Relaxed structures: I4/mmm In(101) on P-3m1 SiTe2(0001)

4 cells of In(101) on 3 of SiTe2(0001), with [1-1-1] along [1-100]; the film is strained by −0.9% and −1.5% in the plane and +2.1% along its normal. The learned potential PET-MAD placed the film on the substrate, for up to three pairs of terminations. DFT then relaxed up to 6 Å on each side of the interface, with the rest of the substrate held and the rest of the film rigid, and the same atoms of each slab alone.

The interface (In20Si6Te12), relaxed in r2SCAN+rVV10:
38
Lattice="0 6.5574 0 -5.6788 -3.2787 0 0 0 38.4" pbc="T T F"
Te -5.658 1.085 7.438
Te -1.872 1.085 7.438
Te -3.765 4.364 7.438
Si -3.765 -0.004 9.049
Si -5.658 3.275 9.049
Si -1.872 3.275 9.049
Te -5.662 -1.098 10.672
Te -3.769 2.181 10.672
Te -1.877 5.459 10.672
Te -3.795 -2.182 14.05
Te -1.903 1.098 14.061
Te -0.011 4.378 14.081
Si -3.781 -0.006 15.607
Si -0.005 0.02 15.611
Si -1.918 3.277 15.607
Te -1.905 -1.092 17.281
Te -3.778 2.192 17.277
Te -0.005 2.178 17.281
In -0.017 4.385 19.74
In -2.993 -0.452 20.139
In -0.045 0.964 20.137
In -2.742 2.832 20.132
In -4.915 -0.48 22.827
In -4.769 2.748 22.844
In -1.986 1.154 22.913
In -1.978 4.509 22.87
In -3.899 -2.116 25.572
In -1.06 -0.477 25.572
In -3.899 1.162 25.572
In -1.06 2.802 25.572
In -2.961 -0.473 28.252
In -0.122 1.167 28.252
In -2.961 2.806 28.252
In -0.122 4.445 28.252
In -4.858 -0.459 30.981
In -2.019 1.18 30.981
In -4.858 2.819 30.981
In -2.019 4.459 30.981

The strained slab of I4/mmm In(101) alone (In20), relaxed in r2SCAN+rVV10:
20
Lattice="0 6.5574 0 -5.6788 -3.2787 0 0 0 24" pbc="T T F"
In -2.975 -0.445 6.54
In -0.135 1.195 6.54
In -2.975 2.834 6.54
In -0.135 4.473 6.54
In -4.878 -0.442 9.278
In -2.038 1.197 9.278
In -4.878 2.836 9.278
In -2.038 4.476 9.278
In -3.944 -2.071 11.992
In -1.105 -0.431 11.992
In -3.944 1.208 11.992
In -1.105 2.848 11.992
In -3.006 -0.427 14.672
In -0.167 1.212 14.672
In -3.006 2.852 14.672
In -0.167 4.491 14.672
In -4.903 -0.413 17.401
In -2.063 1.226 17.401
In -4.903 2.865 17.401
In -2.063 4.505 17.401
